Relaxed structures from a DFT study of Al(CH3)3 adsorbed on Al-terminated θ-CuAl2(001) precovered with 1.6 dmap per nm²

They can include metastable forms and reference structures, such as a clean host or a free molecule. Learned potentials proposed many of the starting structures, and made any amorphous part.

A slab (Al81C18Cu30H45N3O3), relaxed in rev-vdW-DF2 with the first 60 atoms held:
180
Lattice="13.5152 0 0 0 13.5152 0 0 0 27.5" pbc="T T F"
Al 2.275 0.068 6
Al 5.474 0.428 6
Al 13.447 2.275 6
Al 3.131 2.635 6
Al 7.681 2.771 6
Al 10.88 3.131 6
Al 5.338 4.978 6
Al 8.537 5.338 6
Al 13.087 5.474 6
Al 2.771 5.834 6
Al 10.744 7.681 6
Al 0.428 8.041 6
Al 4.978 8.177 6
Al 8.177 8.537 6
Al 2.635 10.384 6
Al 5.834 10.744 6
Al 10.384 10.88 6
Al 0.068 11.24 6
Al 8.041 13.087 6
Al 11.24 13.447 6
Cu 0 0 7.218
Cu 9.461 1.352 7.218
Cu 5.406 2.703 7.218
Cu 1.352 4.055 7.218
Cu 10.812 5.406 7.218
Cu 6.758 6.758 7.218
Cu 2.703 8.109 7.218
Cu 12.164 9.461 7.218
Cu 8.109 10.812 7.218
Cu 4.055 12.164 7.218
Al 3.987 0.924 8.435
Al 7.186 1.284 8.435
Al 11.736 1.419 8.435
Al 1.419 1.779 8.435
Al 9.393 3.627 8.435
Al 12.591 3.987 8.435
Al 3.627 4.122 8.435
Al 6.826 4.482 8.435
Al 1.284 6.33 8.435
Al 4.482 6.69 8.435
Al 9.033 6.826 8.435
Al 12.232 7.186 8.435
Al 6.69 9.033 8.435
Al 9.889 9.393 8.435
Al 0.924 9.529 8.435
Al 4.122 9.889 8.435
Al 12.096 11.736 8.435
Al 1.779 12.096 8.435
Al 6.33 12.232 8.435
Al 9.529 12.591 8.435
Cu 0 0 9.653
Cu 9.461 1.352 9.653
Cu 5.406 2.703 9.653
Cu 1.352 4.055 9.653
Cu 10.812 5.406 9.653
Cu 6.758 6.758 9.653
Cu 2.703 8.109 9.653
Cu 12.164 9.461 9.653
Cu 8.109 10.812 9.653
Cu 4.055 12.164 9.653
Al 2.309 0.177 10.716
Al 5.269 4.972 10.738
Al 5.474 0.4 10.78
Al 13.387 2.297 10.754
Al 7.705 2.809 10.771
Al 10.813 3.146 10.839
Al 8.542 5.316 10.812
Al 13.11 5.537 10.76
Al 2.78 5.829 10.79
Al 10.738 7.701 10.783
Al 0.46 8.096 10.835
Al 4.98 8.157 10.825
Al 8.213 8.536 10.757
Al 2.625 10.377 10.807
Al 5.848 10.756 10.819
Al 10.394 10.894 10.795
Al 0.105 11.211 10.798
Al 8.011 13.079 10.77
Al 11.22 13.445 10.792
Al 3.166 2.717 10.898
Cu 5.393 2.665 12.139
Cu 1.394 4.055 12.098
Cu 6.751 6.679 12.114
Cu 8.09 10.833 12.132
Cu 0.022 13.503 12.097
Cu 9.423 1.418 12.205
Cu 10.764 5.373 12.161
Cu 2.679 8.104 12.18
Cu 12.243 9.477 12.158
Cu 4.127 12.127 12.175
Al 7.097 1.052 12.839
Al 6.899 4.388 12.888
Al 1.792 12.025 12.866
Al 3.833 0.909 13.017
Al 11.783 1.431 13.033
Al 12.634 3.92 12.955
Al 1.247 6.274 13.046
Al 4.393 6.37 13.003
Al 9.079 7.014 12.976
Al 12.278 7.132 12.958
Al 6.74 8.919 13.029
Al 4.242 9.767 12.985
Al 12.023 11.773 13.021
Al 9.585 12.589 13.023
Al 1.381 1.801 13.076
Al 9.944 9.463 13.097
Al 0.791 9.094 13.53
Al 9.835 3.51 13.556
Al 3.539 3.752 13.612
Al 6.221 11.621 13.567
O 1.335 10.835 14.233
O 6.662 13.372 14.219
O 8.114 4.082 14.267
H 8.697 5.805 15.274
H 7.047 2.232 15.398
H 6.238 5.802 15.364
H 12.193 4.596 15.512
C 8.174 4.848 15.497
H 1.611 13.258 15.522
C 6.914 0.099 15.616
H 10.819 5.732 15.585
H 0.753 4.792 15.699
N 0.65 8.735 15.709
H 7.88 9.741 15.664
C 1.357 11.101 15.651
H 8.5 11.401 15.656
H 13.429 12.723 15.653
H 5.415 1.651 15.784
H 0.452 3.046 15.782
N 10.303 3.682 15.767
H 13.248 6.837 15.796
H 2.046 7.148 15.803
H 12.113 8.22 15.813
H 2.782 8.759 15.755
N 6.375 11.221 15.774
H 8.004 13.494 15.792
H 11.851 2.25 15.893
H 5.565 9.272 15.887
C 6.483 1.499 15.991
C 11.236 4.805 16.003
H 12.894 10.368 16.026
H 2.391 10.934 16.008
C 0.942 12.521 15.994
H 10.203 1.599 16.126
C 6.806 5.16 16.055
H 4.387 10.595 16.081
C 7.739 10.742 16.097
H 6.218 4.25 16.235
C 13.08 7.849 16.184
C 1.947 8.178 16.17
C 10.87 2.445 16.347
C 0.987 3.878 16.273
C 0.417 10.085 16.272
C 5.403 10.263 16.333
H 5.056 12.777 16.274
Al 2.96 3.581 16.374
C 9.016 4.002 16.428
C 6.132 12.555 16.369
H 3.343 0.947 16.56
H 8.488 3.063 16.635
H 4.067 5.982 16.742
H 6.905 5.701 17.009
H 6.661 1.688 17.062
H 11.418 4.922 17.087
H 1.001 12.673 17.083
H 7.875 10.695 17.194
C 3.31 1.8 17.259
H 0.57 3.998 17.292
H 13.071 7.825 17.29
H 1.996 8.176 17.274
H 10.99 2.553 17.44
H 9.195 4.517 17.39
C 3.774 5.13 17.378
H 0.528 10.068 17.373
H 5.51 10.204 17.432
H 6.394 12.558 17.445
H 2.461 1.616 17.944
H 4.227 1.772 17.87
H 4.653 4.853 17.983
H 3.006 5.498 18.084

A slab (Al81C18Cu30H45N3O3), relaxed in rev-vdW-DF2 with the first 60 atoms held:
180
Lattice="13.5152 0 0 0 13.5152 0 0 0 27.5" pbc="T T F"
Al 2.275 0.068 6
Al 5.474 0.428 6
Al 13.447 2.275 6
Al 3.131 2.635 6
Al 7.681 2.771 6
Al 10.88 3.131 6
Al 5.338 4.978 6
Al 8.537 5.338 6
Al 13.087 5.474 6
Al 2.771 5.834 6
Al 10.744 7.681 6
Al 0.428 8.041 6
Al 4.978 8.177 6
Al 8.177 8.537 6
Al 2.635 10.384 6
Al 5.834 10.744 6
Al 10.384 10.88 6
Al 0.068 11.24 6
Al 8.041 13.087 6
Al 11.24 13.447 6
Cu 0 0 7.218
Cu 9.461 1.352 7.218
Cu 5.406 2.703 7.218
Cu 1.352 4.055 7.218
Cu 10.812 5.406 7.218
Cu 6.758 6.758 7.218
Cu 2.703 8.109 7.218
Cu 12.164 9.461 7.218
Cu 8.109 10.812 7.218
Cu 4.055 12.164 7.218
Al 3.987 0.924 8.435
Al 7.186 1.284 8.435
Al 11.736 1.419 8.435
Al 1.419 1.779 8.435
Al 9.393 3.627 8.435
Al 12.591 3.987 8.435
Al 3.627 4.122 8.435
Al 6.826 4.482 8.435
Al 1.284 6.33 8.435
Al 4.482 6.69 8.435
Al 9.033 6.826 8.435
Al 12.232 7.186 8.435
Al 6.69 9.033 8.435
Al 9.889 9.393 8.435
Al 0.924 9.529 8.435
Al 4.122 9.889 8.435
Al 12.096 11.736 8.435
Al 1.779 12.096 8.435
Al 6.33 12.232 8.435
Al 9.529 12.591 8.435
Cu 0 0 9.653
Cu 9.461 1.352 9.653
Cu 5.406 2.703 9.653
Cu 1.352 4.055 9.653
Cu 10.812 5.406 9.653
Cu 6.758 6.758 9.653
Cu 2.703 8.109 9.653
Cu 12.164 9.461 9.653
Cu 8.109 10.812 9.653
Cu 4.055 12.164 9.653
Al 2.309 0.179 10.716
Al 5.267 4.973 10.739
Al 5.473 0.401 10.78
Al 13.387 2.298 10.754
Al 7.705 2.808 10.772
Al 10.813 3.145 10.839
Al 8.54 5.316 10.811
Al 13.109 5.537 10.76
Al 2.778 5.83 10.792
Al 10.735 7.7 10.781
Al 0.458 8.096 10.834
Al 4.979 8.159 10.824
Al 8.212 8.536 10.758
Al 2.624 10.377 10.806
Al 5.848 10.757 10.819
Al 10.394 10.894 10.795
Al 0.104 11.211 10.798
Al 8.011 13.079 10.77
Al 11.221 13.444 10.792
Al 3.165 2.719 10.899
Cu 5.391 2.665 12.139
Cu 1.392 4.059 12.098
Cu 6.75 6.68 12.114
Cu 8.089 10.833 12.131
Cu 0.023 13.503 12.097
Cu 9.422 1.416 12.204
Cu 10.761 5.371 12.162
Cu 2.675 8.107 12.182
Cu 12.238 9.477 12.156
Cu 4.127 12.129 12.174
Al 7.096 1.05 12.84
Al 6.896 4.388 12.887
Al 1.794 12.025 12.864
Al 3.83 0.911 13.015
Al 11.784 1.431 13.032
Al 12.632 3.92 12.957
Al 1.243 6.279 13.047
Al 4.393 6.379 13.003
Al 9.077 7.011 12.978
Al 12.275 7.13 12.954
Al 6.74 8.919 13.03
Al 4.242 9.767 12.986
Al 12.023 11.773 13.022
Al 9.584 12.588 13.023
Al 1.377 1.805 13.08
Al 9.94 9.461 13.096
Al 0.779 9.101 13.53
Al 9.83 3.505 13.556
Al 3.537 3.759 13.61
Al 6.22 11.618 13.566
O 1.344 10.836 14.231
O 6.661 13.369 14.219
O 8.108 4.076 14.266
H 8.691 5.79 15.287
H 6.994 2.236 15.394
H 6.231 5.788 15.368
H 12.179 4.597 15.521
C 8.166 4.833 15.501
H 1.706 13.243 15.521
C 6.89 0.102 15.619
H 10.797 5.723 15.592
C 1.37 11.098 15.649
H 13.505 12.775 15.65
H 0.737 4.86 15.671
N 0.592 8.757 15.707
H 7.894 9.757 15.67
H 8.493 11.424 15.657
H 5.368 1.634 15.772
H 0.461 3.113 15.808
N 10.295 3.669 15.767
H 13.131 6.889 15.784
H 1.933 7.126 15.831
H 12.037 8.307 15.775
H 2.724 8.712 15.788
N 6.371 11.219 15.773
H 7.978 13.51 15.811
H 11.854 2.249 15.893
H 5.586 9.258 15.887
C 6.437 1.497 15.986
C 11.219 4.798 16.009
H 12.882 10.43 16.006
H 2.396 10.892 16.009
C 1.009 12.533 15.993
H 10.211 1.583 16.117
C 6.798 5.145 16.059
H 4.39 10.565 16.075
C 7.741 10.758 16.099
H 6.208 4.237 16.241
C 12.986 7.908 16.164
C 1.863 8.161 16.191
C 10.87 2.434 16.343
C 0.987 3.967 16.271
C 0.393 10.116 16.265
C 5.41 10.248 16.33
H 5.032 12.762 16.256
Al 2.961 3.685 16.379
C 9.005 3.977 16.427
C 6.109 12.551 16.364
H 8.477 3.033 16.618
H 3.312 1.054 16.656
H 4.068 6.098 16.686
H 6.899 5.688 17.012
H 6.606 1.692 17.057
H 11.396 4.913 17.094
H 1.07 12.683 17.082
H 7.875 10.716 17.197
C 3.314 1.935 17.32
H 0.572 4.112 17.288
C 3.77 5.263 17.342
H 12.956 7.887 17.27
H 1.894 8.162 17.295
H 10.986 2.539 17.438
H 9.178 4.479 17.396
H 0.492 10.097 17.367
H 5.515 10.193 17.43
H 6.358 12.557 17.443
H 4.248 1.915 17.906
H 2.483 1.794 18.037
H 4.644 4.999 17.96
H 2.998 5.65 18.034

A slab (Al81C18Cu30H45N3O3), relaxed in rev-vdW-DF2 with the first 60 atoms held:
180
Lattice="13.5152 0 0 0 13.5152 0 0 0 27.5" pbc="T T F"
Al 2.275 0.068 6
Al 5.474 0.428 6
Al 13.447 2.275 6
Al 3.131 2.635 6
Al 7.681 2.771 6
Al 10.88 3.131 6
Al 5.338 4.978 6
Al 8.537 5.338 6
Al 13.087 5.474 6
Al 2.771 5.834 6
Al 10.744 7.681 6
Al 0.428 8.041 6
Al 4.978 8.177 6
Al 8.177 8.537 6
Al 2.635 10.384 6
Al 5.834 10.744 6
Al 10.384 10.88 6
Al 0.068 11.24 6
Al 8.041 13.087 6
Al 11.24 13.447 6
Cu 0 0 7.218
Cu 9.461 1.352 7.218
Cu 5.406 2.703 7.218
Cu 1.352 4.055 7.218
Cu 10.812 5.406 7.218
Cu 6.758 6.758 7.218
Cu 2.703 8.109 7.218
Cu 12.164 9.461 7.218
Cu 8.109 10.812 7.218
Cu 4.055 12.164 7.218
Al 3.987 0.924 8.435
Al 7.186 1.284 8.435
Al 11.736 1.419 8.435
Al 1.419 1.779 8.435
Al 9.393 3.627 8.435
Al 12.591 3.987 8.435
Al 3.627 4.122 8.435
Al 6.826 4.482 8.435
Al 1.284 6.33 8.435
Al 4.482 6.69 8.435
Al 9.033 6.826 8.435
Al 12.232 7.186 8.435
Al 6.69 9.033 8.435
Al 9.889 9.393 8.435
Al 0.924 9.529 8.435
Al 4.122 9.889 8.435
Al 12.096 11.736 8.435
Al 1.779 12.096 8.435
Al 6.33 12.232 8.435
Al 9.529 12.591 8.435
Cu 0 0 9.653
Cu 9.461 1.352 9.653
Cu 5.406 2.703 9.653
Cu 1.352 4.055 9.653
Cu 10.812 5.406 9.653
Cu 6.758 6.758 9.653
Cu 2.703 8.109 9.653
Cu 12.164 9.461 9.653
Cu 8.109 10.812 9.653
Cu 4.055 12.164 9.653
Al 2.314 0.118 10.735
Al 13.105 5.54 10.727
Al 11.22 13.379 10.704
Al 5.483 0.425 10.772
Al 13.439 2.257 10.835
Al 3.156 2.624 10.789
Al 7.647 2.777 10.791
Al 10.933 3.092 10.79
Al 5.374 4.962 10.821
Al 8.506 5.309 10.766
Al 2.811 5.826 10.775
Al 10.718 7.698 10.768
Al 0.433 8.092 10.824
Al 4.987 8.222 10.75
Al 8.187 8.539 10.817
Al 2.601 10.372 10.783
Al 10.369 10.864 10.833
Al 0.08 11.221 10.803
Al 8.001 13.086 10.796
Al 5.848 10.772 10.858
Cu 0.013 0.006 12.12
Cu 9.399 1.388 12.12
Cu 5.43 2.749 12.148
Cu 1.319 3.994 12.116
Cu 10.781 5.347 12.106
Cu 2.611 8.132 12.15
Cu 4.047 12.117 12.113
Cu 6.775 6.669 12.153
Cu 12.236 9.478 12.163
Cu 8.078 10.811 12.301
Al 9.163 3.689 12.839
Al 1.749 11.99 12.85
Al 7.074 1.074 12.995
Al 11.643 1.27 13.015
Al 1.656 1.678 12.98
Al 12.574 3.974 12.994
Al 3.568 4.205 13.006
Al 1.183 6.27 12.997
Al 4.43 6.718 12.986
Al 9.088 6.921 12.985
Al 12.199 7.119 13.005
Al 6.597 8.928 13.031
Al 4.186 9.795 13
Al 11.981 11.797 13.022
Al 4.119 0.862 13.128
Al 9.98 9.338 13.096
Al 9.545 12.661 13.067
Al 6.168 12.146 13.353
Al 0.755 9.093 13.53
Al 6.282 4.642 13.553
O 8.014 4.132 14.242
O 1.325 10.817 14.232
O 12.119 2.619 14.284
Al 7.898 10.78 14.963
H 0.269 1.763 15.184
H 4.965 12.063 15.246
C 12.848 2.272 15.497
H 10.404 3.823 15.477
H 0.179 4.267 15.52
C 6.004 11.803 15.523
H 2.315 13.028 15.52
H 4.382 3.142 15.638
H 7.135 8.231 15.571
C 1.696 10.948 15.617
H 6.027 2.494 15.708
C 8.261 3.983 15.652
N 5.886 4.622 15.748
H 1.787 6.922 15.702
N 0.67 8.711 15.749
H 2.735 10.577 15.735
H 11.809 0.384 15.784
H 3.973 5.508 15.809
H 9.823 5.482 15.775
H 12.946 7.001 15.809
H 2.779 8.394 15.766
H 9.127 13.015 15.827
H 8.13 2.913 15.91
H 12.077 8.559 15.889
C 9.664 4.42 16.025
H 5.331 6.65 15.995
C 7.739 9.048 15.999
H 0.601 12.783 15.962
C 5.368 3.28 16.102
C 1.861 7.926 16.148
H 10.139 11.577 16.091
C 9.099 11.941 16.081
C 1.621 12.389 16.09
H 6.396 12.65 16.107
C 13.199 3.565 16.238
H 7.48 5.903 16.201
C 12.97 8.016 16.23
H 8.752 8.644 16.166
H 5.874 10.924 16.18
C 12.013 1.318 16.333
C 7.22 4.841 16.347
C 4.961 5.651 16.266
H 13.226 10.504 16.265
H 1.978 2.211 16.368
C 0.716 10.061 16.361
H 11.046 1.774 16.599
H 2.364 3.943 16.55
H 12.264 4.042 16.568
H 7.304 9.3 16.985
C 1.899 3.065 17.056
H 9.826 4.274 17.106
H 8.702 11.865 17.113
H 5.283 3.182 17.201
H 1.898 12.452 17.155
H 12.551 1.075 17.261
H 1.912 7.84 17.25
H 12.975 7.962 17.335
N 0.512 3.327 17.414
H 7.198 4.631 17.434
H 4.884 5.571 17.367
H 0.969 9.988 17.436
H 0.83 5.387 17.927
H 2.48 2.834 17.961
C 0.432 4.435 18.353
H 12.902 4.602 18.65
H 1.016 4.199 19.255

A slab (Al81C18Cu30H45N3O3), relaxed in rev-vdW-DF2 with the first 60 atoms held:
180
Lattice="13.5152 0 0 0 13.5152 0 0 0 27.5" pbc="T T F"
Al 2.275 0.068 6
Al 5.474 0.428 6
Al 13.447 2.275 6
Al 3.131 2.635 6
Al 7.681 2.771 6
Al 10.88 3.131 6
Al 5.338 4.978 6
Al 8.537 5.338 6
Al 13.087 5.474 6
Al 2.771 5.834 6
Al 10.744 7.681 6
Al 0.428 8.041 6
Al 4.978 8.177 6
Al 8.177 8.537 6
Al 2.635 10.384 6
Al 5.834 10.744 6
Al 10.384 10.88 6
Al 0.068 11.24 6
Al 8.041 13.087 6
Al 11.24 13.447 6
Cu 0 0 7.218
Cu 9.461 1.352 7.218
Cu 5.406 2.703 7.218
Cu 1.352 4.055 7.218
Cu 10.812 5.406 7.218
Cu 6.758 6.758 7.218
Cu 2.703 8.109 7.218
Cu 12.164 9.461 7.218
Cu 8.109 10.812 7.218
Cu 4.055 12.164 7.218
Al 3.987 0.924 8.435
Al 7.186 1.284 8.435
Al 11.736 1.419 8.435
Al 1.419 1.779 8.435
Al 9.393 3.627 8.435
Al 12.591 3.987 8.435
Al 3.627 4.122 8.435
Al 6.826 4.482 8.435
Al 1.284 6.33 8.435
Al 4.482 6.69 8.435
Al 9.033 6.826 8.435
Al 12.232 7.186 8.435
Al 6.69 9.033 8.435
Al 9.889 9.393 8.435
Al 0.924 9.529 8.435
Al 4.122 9.889 8.435
Al 12.096 11.736 8.435
Al 1.779 12.096 8.435
Al 6.33 12.232 8.435
Al 9.529 12.591 8.435
Cu 0 0 9.653
Cu 9.461 1.352 9.653
Cu 5.406 2.703 9.653
Cu 1.352 4.055 9.653
Cu 10.812 5.406 9.653
Cu 6.758 6.758 9.653
Cu 2.703 8.109 9.653
Cu 12.164 9.461 9.653
Cu 8.109 10.812 9.653
Cu 4.055 12.164 9.653
Al 10.674 7.722 10.731
Al 2.311 0.129 10.758
Al 5.495 0.405 10.777
Al 13.412 2.289 10.767
Al 3.151 2.639 10.813
Al 7.704 2.762 10.825
Al 10.832 3.131 10.821
Al 5.283 4.995 10.777
Al 8.536 5.306 10.79
Al 13.093 5.525 10.759
Al 2.776 5.847 10.839
Al 0.444 8.094 10.828
Al 5.002 8.21 10.755
Al 2.637 10.362 10.826
Al 5.843 10.751 10.803
Al 10.374 10.891 10.791
Al 0.101 11.208 10.804
Al 8.025 13.079 10.769
Al 11.21 13.414 10.765
Al 8.125 8.56 10.865
Cu 5.457 2.673 12.128
Cu 1.381 4.049 12.094
Cu 10.769 5.316 12.145
Cu 12.21 9.493 12.143
Cu 8.059 10.789 12.143
Cu 0.032 13.469 12.102
Cu 9.448 1.379 12.155
Cu 6.776 6.784 12.162
Cu 2.647 8.13 12.206
Cu 4.096 12.13 12.151
Al 6.968 4.447 12.878
Al 12.178 7.145 12.947
Al 4.375 9.749 12.936
Al 1.784 11.968 12.876
Al 7.106 0.96 12.977
Al 11.813 1.418 12.959
Al 12.643 3.918 13.006
Al 1.156 6.306 13.025
Al 9.139 6.964 12.963
Al 11.9 11.81 12.989
Al 3.955 0.914 13.064
Al 1.474 1.759 13.052
Al 3.677 4.129 13.088
Al 4.498 6.686 13.087
Al 9.931 9.435 13.075
Al 9.401 12.61 13.128
Al 6.256 11.947 13.43
Al 9.873 3.402 13.543
Al 6.894 8.959 13.482
Al 0.705 9.105 13.546
O 8.214 4.099 14.216
O 1.343 10.811 14.267
O 7.116 8.882 15.224
H 8.251 11.457 15.544
H 13.501 12.886 15.504
C 7.958 4.241 15.634
H 0.965 5.204 15.631
H 7.385 6.333 15.633
H 1.735 13.226 15.567
H 5.225 0.146 15.74
H 10.181 0.985 15.664
H 11.804 1.734 15.724
H 5.266 2.693 15.659
N 10.196 3.109 15.726
H 11.797 8.394 15.673
N 0.356 8.821 15.706
C 1.23 11.112 15.676
H 4.086 11.575 15.7
N 6.168 11.755 15.66
H 6.91 3.953 15.818
Al 3.646 4.828 15.833
H 9.123 6.089 15.826
H 12.868 6.963 15.768
H 4.96 10.014 15.77
H 12.676 10.542 15.822
H 7 0.179 15.876
H 12.119 3.961 15.931
H 10.803 5.152 15.871
H 2.48 8.77 15.899
H 1.411 3.542 16.024
H 1.675 7.194 15.976
H 4.417 7.41 15.995
C 0.938 12.574 15.961
C 10.775 1.798 16.106
H 8.361 2.202 16.117
C 8.139 5.679 16.094
C 12.719 7.993 16.119
H 9.598 9.492 16.136
C 4.954 11.052 16.126
C 1.678 4.597 16.215
C 0.14 10.2 16.202
H 2.191 10.844 16.15
C 7.421 11.137 16.202
C 6.095 13.146 16.172
C 8.826 3.183 16.305
C 11.091 4.169 16.259
C 1.596 8.244 16.28
C 4.583 3.133 16.404
C 7.441 9.609 16.366
H 3.812 2.369 16.61
C 4.454 6.497 16.612
H 5.514 6.346 16.872
C 8.835 9.23 16.887
H 8.883 8.148 17.062
H 0.884 12.73 17.051
H 10.789 1.696 17.207
H 8.016 5.739 17.188
H 12.628 7.997 17.222
H 6.708 9.344 17.16
H 4.888 11.073 17.23
H 7.606 11.566 17.206
H 5.153 3.293 17.34
H 1.494 4.803 17.288
H 0.118 10.21 17.309
H 6.005 13.137 17.275
H 8.879 3.339 17.399
H 11.058 4.177 17.364
H 1.575 8.301 17.384
H 3.922 6.721 17.558
H 9.069 9.749 17.831

A slab (Al81C18Cu30H45N3O3), relaxed in rev-vdW-DF2 with the first 60 atoms held:
180
Lattice="13.5152 0 0 0 13.5152 0 0 0 27.5" pbc="T T F"
Al 2.275 0.068 6
Al 5.474 0.428 6
Al 13.447 2.275 6
Al 3.131 2.635 6
Al 7.681 2.771 6
Al 10.88 3.131 6
Al 5.338 4.978 6
Al 8.537 5.338 6
Al 13.087 5.474 6
Al 2.771 5.834 6
Al 10.744 7.681 6
Al 0.428 8.041 6
Al 4.978 8.177 6
Al 8.177 8.537 6
Al 2.635 10.384 6
Al 5.834 10.744 6
Al 10.384 10.88 6
Al 0.068 11.24 6
Al 8.041 13.087 6
Al 11.24 13.447 6
Cu 0 0 7.218
Cu 9.461 1.352 7.218
Cu 5.406 2.703 7.218
Cu 1.352 4.055 7.218
Cu 10.812 5.406 7.218
Cu 6.758 6.758 7.218
Cu 2.703 8.109 7.218
Cu 12.164 9.461 7.218
Cu 8.109 10.812 7.218
Cu 4.055 12.164 7.218
Al 3.987 0.924 8.435
Al 7.186 1.284 8.435
Al 11.736 1.419 8.435
Al 1.419 1.779 8.435
Al 9.393 3.627 8.435
Al 12.591 3.987 8.435
Al 3.627 4.122 8.435
Al 6.826 4.482 8.435
Al 1.284 6.33 8.435
Al 4.482 6.69 8.435
Al 9.033 6.826 8.435
Al 12.232 7.186 8.435
Al 6.69 9.033 8.435
Al 9.889 9.393 8.435
Al 0.924 9.529 8.435
Al 4.122 9.889 8.435
Al 12.096 11.736 8.435
Al 1.779 12.096 8.435
Al 6.33 12.232 8.435
Al 9.529 12.591 8.435
Cu 0 0 9.653
Cu 9.461 1.352 9.653
Cu 5.406 2.703 9.653
Cu 1.352 4.055 9.653
Cu 10.812 5.406 9.653
Cu 6.758 6.758 9.653
Cu 2.703 8.109 9.653
Cu 12.164 9.461 9.653
Cu 8.109 10.812 9.653
Cu 4.055 12.164 9.653
Al 2.295 0.141 10.733
Al 5.271 4.994 10.748
Al 5.472 0.401 10.793
Al 13.397 2.284 10.767
Al 3.132 2.649 10.807
Al 7.711 2.809 10.765
Al 10.827 3.135 10.831
Al 8.55 5.316 10.807
Al 13.095 5.525 10.771
Al 2.775 5.846 10.815
Al 10.738 7.699 10.781
Al 0.447 8.084 10.823
Al 4.997 8.202 10.783
Al 8.218 8.537 10.764
Al 2.633 10.368 10.795
Al 5.852 10.778 10.827
Al 10.395 10.889 10.799
Al 0.097 11.204 10.789
Al 8.008 13.086 10.78
Al 11.224 13.428 10.787
Cu 5.398 2.666 12.122
Cu 1.369 4.046 12.093
Cu 6.787 6.699 12.1
Cu 8.094 10.839 12.133
Cu 0.024 13.482 12.099
Cu 9.421 1.396 12.197
Cu 10.757 5.347 12.173
Cu 2.663 8.119 12.17
Cu 12.235 9.469 12.152
Cu 4.124 12.138 12.184
Al 1.781 11.97 12.821
Al 7.094 1.073 12.861
Al 6.906 4.405 12.866
Al 3.799 0.949 12.995
Al 11.785 1.397 13.034
Al 12.617 3.894 12.973
Al 1.206 6.28 13.03
Al 9.104 7.018 12.983
Al 12.231 7.129 12.987
Al 6.756 8.926 13.042
Al 4.255 9.773 12.991
Al 12.032 11.757 13.045
Al 9.594 12.583 13.025
Al 1.349 1.802 13.121
Al 3.647 4.148 13.106
Al 4.487 6.632 13.053
Al 9.95 9.477 13.117
Al 9.789 3.471 13.522
Al 0.763 9.065 13.508
Al 6.245 11.655 13.56
O 1.341 10.791 14.205
O 8.079 4.071 14.276
O 6.611 13.425 14.265
H 8.785 5.734 15.306
H 6.318 5.896 15.371
H 6.383 2.323 15.459
C 8.188 4.816 15.509
H 2.302 13.029 15.45
H 12.221 4.198 15.629
C 1.681 10.939 15.585
H 8.563 11.804 15.623
C 6.675 0.19 15.673
H 10.984 5.478 15.717
H 1.812 6.923 15.749
H 2.788 8.399 15.748
N 0.677 8.704 15.745
H 8.248 10.062 15.666
H 2.717 10.571 15.729
H 4.89 1.423 15.78
H 11.624 1.912 15.841
N 10.232 3.495 15.781
H 12.986 6.98 15.813
N 6.506 11.249 15.789
H 0.594 12.788 15.849
H 12.086 8.521 15.873
H 6.063 9.187 15.906
H 7.744 0.268 15.957
H 9.919 1.412 15.98
C 5.962 1.483 16.029
C 1.61 12.391 16.026
C 11.274 4.493 16.107
C 6.843 5.232 16.075
H 4.671 10.264 16.137
C 7.939 11.029 16.089
C 1.878 7.941 16.159
C 12.987 7.997 16.226
H 13.203 10.492 16.211
H 4.941 12.565 16.224
C 10.652 2.173 16.283
H 6.198 4.365 16.279
C 0.696 10.062 16.334
C 8.956 3.887 16.426
C 5.737 10.131 16.364
C 6.034 12.518 16.376
H 0.388 1.961 16.507
H 11.558 12.796 16.524
H 8.354 2.979 16.578
H 6.997 5.785 17.015
H 6.069 1.691 17.106
H 1.901 12.466 17.09
H 11.42 4.546 17.203
H 8.106 11.029 17.184
H 1.939 7.894 17.263
H 12.986 7.953 17.332
H 10.743 2.19 17.386
H 9.148 4.347 17.414
H 0.932 10.014 17.416
H 5.883 10.09 17.461
H 6.241 12.551 17.464
C 0.492 1.823 17.597
C 11.737 12.725 17.611
H 1.549 2.011 17.848
H 11.689 11.658 17.885
H 13.419 2.626 18.075
H 10.877 13.213 18.104
Al 13.429 0.04 18.199
H 0.853 11.569 19.607
C 0.909 12.668 19.655
H 1.973 12.954 19.692
H 0.477 12.954 20.631
